Relaxed surfaces of RaTiN2 (P4/nmm)

Miller indices refer to the conventional cell with roughly a = 4.0 Å, c = 8.2 Å. A slab's termination, or an adsorbate's site, needn't be the most stable one. Unless it was free, the lattice is the bulk crystal's, which may come from another functional.

A (001) slab (8 N, 4 Ra and 4 Ti atoms), relaxed in r2SCAN+rVV10:
16
Lattice="4.0155 0 0 0 4.0155 0 0 0 29.6569" pbc="T T F"
Ra 1.004 1.004 7.942
N 3.012 3.012 8.281
Ti 3.012 3.012 10.079
N 3.012 1.004 10.702
N 1.004 3.012 10.702
Ti 1.004 1.004 11.325
N 1.004 1.004 13.133
Ra 3.012 3.012 13.431
Ra 1.004 1.004 16.226
N 3.012 3.012 16.524
Ti 3.012 3.012 18.332
N 3.012 1.004 18.955
N 1.004 3.012 18.955
Ti 1.004 1.004 19.578
N 1.004 1.004 21.376
Ra 3.012 3.012 21.715

A (001) slab (12 N, 6 Ra and 6 Ti atoms), relaxed in r2SCAN+rVV10 with the first 8 atoms held:
24
Lattice="4.0155 0 0 0 4.0155 0 0 0 37.9215" pbc="T T F"
Ra 1.004 1.004 16.225
N 3.012 3.012 16.529
Ti 3.012 3.012 18.337
N 3.012 1.004 18.961
N 1.004 3.012 18.961
Ti 1.004 1.004 19.585
N 1.004 1.004 21.393
Ra 3.012 3.012 21.697
Ra 1.004 1.004 7.942
N 3.012 3.012 8.281
Ti 3.012 3.012 10.079
N 3.012 1.004 10.702
N 1.004 3.012 10.702
Ti 1.004 1.004 11.325
N 1.004 1.004 13.133
Ra 3.012 3.012 13.431
Ra 1.004 1.004 24.49
N 3.012 3.012 24.788
Ti 3.012 3.012 26.596
N 3.012 1.004 27.219
N 1.004 3.012 27.219
Ti 1.004 1.004 27.842
N 1.004 1.004 29.641
Ra 3.012 3.012 29.98
